Relaxed structures: In0.9375Ga0.0625As/AlAs0.375Sb0.625 on AlAs0.375Sb0.625(001)

Each layer is strained to the substrate's lattice, and an alloy is one quasirandom cell.

A superlattice of the two layers (Al24As35GaIn23Sb13), relaxed in r2SCAN:
96
Lattice="8.4527 0 0 0 8.4527 0 0 0 36.3537" pbc="T T T"
In 4.19 0.015 0.648
In 4.19 4.211 0.648
In 0.036 0.078 0.715
In 0.036 4.148 0.715
As 6.322 0.021 2.202
As 6.322 4.206 2.202
As 2.132 0.031 2.284
As 2.132 4.196 2.284
In 6.34 6.34 3.747
In 6.318 2.113 3.796
In 2.115 6.34 3.796
In 2.135 2.113 3.885
As 4.242 6.34 5.334
As 8.439 6.34 5.33
As 4.262 2.113 5.425
As 8.418 2.113 5.384
In 8.424 4.25 6.924
In 4.254 4.26 6.938
In 4.254 8.419 6.938
In 8.424 8.429 6.924
As 2.109 4.229 8.448
As 2.109 8.45 8.448
As 6.343 4.328 8.542
As 6.343 8.351 8.542
In 2.113 2.113 10.003
In 6.341 2.113 9.991
In 2.112 6.34 10.005
Ga 6.341 6.34 9.992
As 8.344 6.34 11.45
As 4.237 2.113 11.549
As 4.336 6.34 11.453
As 8.444 2.113 11.551
In 4.269 4.252 13.068
In 8.413 4.256 13.063
In 4.269 8.427 13.068
In 8.413 8.423 13.063
As 2.111 4.257 14.565
As 2.111 8.422 14.565
As 6.345 4.237 14.688
As 6.345 8.442 14.688
In 2.098 2.113 16.084
In 6.354 2.113 16.24
In 2.118 6.34 16.153
In 6.341 6.34 16.271
As 4.162 2.113 17.719
As 0.067 2.113 17.769
As 0.059 6.34 17.793
As 4.174 6.34 17.791
Al 0.126 0.003 19.111
Al 4.11 0.028 19.077
Al 0.126 4.223 19.111
Al 4.11 4.198 19.077
Sb 6.328 0.021 20.535
Sb 6.328 4.205 20.535
As 2.134 0.017 20.574
As 2.134 4.209 20.574
Al 2.194 6.34 21.915
Al 2.126 2.113 21.98
Al 6.337 2.113 22.132
Al 6.234 6.34 22.065
As 0.036 2.113 23.414
As 4.196 2.113 23.418
As 4.179 6.34 23.426
Sb 0.024 6.34 23.476
Al 4.208 0.007 24.784
Al 4.208 4.22 24.784
Al 0.011 0.136 24.905
Al 0.011 4.09 24.905
Sb 2.151 0.045 26.432
Sb 6.297 0.043 26.435
Sb 2.151 4.182 26.432
Sb 6.297 4.183 26.435
Al 2.116 6.34 27.935
Al 6.339 6.34 27.982
Al 2.231 2.113 28.063
Al 6.206 2.113 28.104
Sb 0.023 2.113 29.545
Sb 4.197 6.34 29.548
As 4.187 2.113 29.56
Sb 0.034 6.34 29.55
Al 4.126 0.113 31.025
Al 4.126 4.113 31.025
Al 0.119 0.006 31.138
Al 0.119 4.221 31.138
As 2.163 0.036 32.549
Sb 6.31 0.037 32.543
As 2.163 4.191 32.549
Sb 6.31 4.19 32.543
Al 2.233 6.34 33.872
Al 2.127 2.113 33.985
Al 6.193 6.34 34.056
Al 6.348 2.113 34.166
As 0.055 2.113 35.405
As 4.19 2.113 35.405
Sb 0.036 6.34 35.373
As 4.16 6.34 35.425
